Relaxed surfaces of Ba2PdSi3 (Pmm2)

Miller indices refer to the conventional cell with roughly a = 4.2 Å, b = 4.9 Å, c = 7.2 Å. A slab's termination, or an adsorbate's site, needn't be the most stable one. Unless it was free, the lattice is the bulk crystal's, which may come from another functional.

A (111) slab (6 Ba, 3 Pd and 9 Si atoms), relaxed in RPBE with the first 10 atoms held:
18
Lattice="6.5687 0 0 2.5691 8.2466 0 0 0 22.6815" pbc="T T F"
Si 3.482 5.86 6.76
Pd 1.976 1.804 7.036
Ba 6.729 6.981 6.991
Ba 5.42 2.893 7.079
Si 3.317 8.058 7.606
Si 2.102 4.154 7.678
Pd 5.999 0.489 9.603
Si 7.284 4.671 9.628
Ba 2.715 1.612 10.077
Ba 4 5.733 10.076
Si 6.035 2.787 10.583
Si 7.31 6.923 10.621
Si 4.639 3.375 12.51
Pd 5.991 7.458 12.592
Ba 6.592 0.366 13.18
Ba 7.885 4.463 13.219
Si 3.325 1.575 13.346
Si 4.604 5.623 13.324

A (111) slab with CO added as an adsorbate (6 Ba, 1 C, 1 O, 3 Pd and 9 Si atoms), relaxed in RPBE with the first 10 atoms held:
20
Lattice="6.5687 0 0 2.5691 8.2466 0 0 0 22.6815" pbc="T T F"
Si 3.482 5.86 6.76
Pd 1.976 1.804 7.036
Ba 6.729 6.981 6.991
Ba 5.42 2.893 7.079
Si 3.317 8.058 7.606
Si 2.102 4.154 7.678
Pd 5.999 0.489 9.603
Si 7.284 4.671 9.628
Ba 2.715 1.612 10.077
Ba 4 5.733 10.076
Si 6.081 2.788 10.563
Si 7.33 6.9 10.583
Si 4.58 3.495 12.377
Pd 6.011 7.394 12.558
Ba 0.115 0.199 13.231
Si 4.481 5.689 13.338
Si 3.513 1.487 13.4
Ba 7.721 4.307 13.369
C 4.982 2.399 14.003
O 6.072 2.376 14.685

A (111) slab with CO added as an adsorbate (6 Ba, 1 C, 1 O, 3 Pd and 9 Si atoms), relaxed in RPBE with the first 10 atoms held:
20
Lattice="6.5687 0 0 2.5691 8.2466 0 0 0 22.6815" pbc="T T F"
Si 3.313 1.57 6.844
Si 4.596 5.631 6.859
Ba 6.579 0.366 7.022
Ba 7.874 4.463 6.963
Pd 5.989 7.453 7.616
Si 4.624 3.38 7.663
Si 5.999 2.799 9.603
Si 7.284 6.902 9.612
Ba 2.715 1.612 10.104
Ba 4 5.733 10.105
Si 7.286 4.647 10.522
Pd 5.961 0.484 10.619
Si 2.089 4.123 12.475
Si 3.348 8.105 12.543
Ba 5.431 2.912 13.168
Ba 6.769 6.974 13.289
Si 3.491 5.873 13.362
Pd 2.041 1.787 13.469
C 3.14 1.403 15.008
O 4.19 0.945 15.361

A (111) slab with CO added as an adsorbate (6 Ba, 1 C, 1 O, 3 Pd and 9 Si atoms), relaxed in RPBE with the first 10 atoms held:
20
Lattice="6.5687 0 0 2.5691 8.2466 0 0 0 22.6815" pbc="T T F"
Si 3.482 5.86 6.76
Pd 1.976 1.804 7.036
Ba 6.729 6.981 6.991
Ba 5.42 2.893 7.079
Si 3.317 8.058 7.606
Si 2.102 4.154 7.678
Pd 5.999 0.489 9.603
Si 7.284 4.671 9.628
Ba 2.715 1.612 10.077
Ba 4 5.733 10.076
Si 6.101 2.763 10.618
Si 7.364 6.891 10.623
Si 4.64 3.5 12.41
Pd 5.997 7.408 12.568
Ba 6.637 0.257 13.223
Ba 7.849 4.478 13.206
Si 3.41 1.543 13.325
Si 4.52 5.649 13.385
C 4.561 1.934 14.636
O 5.42 1.949 15.48
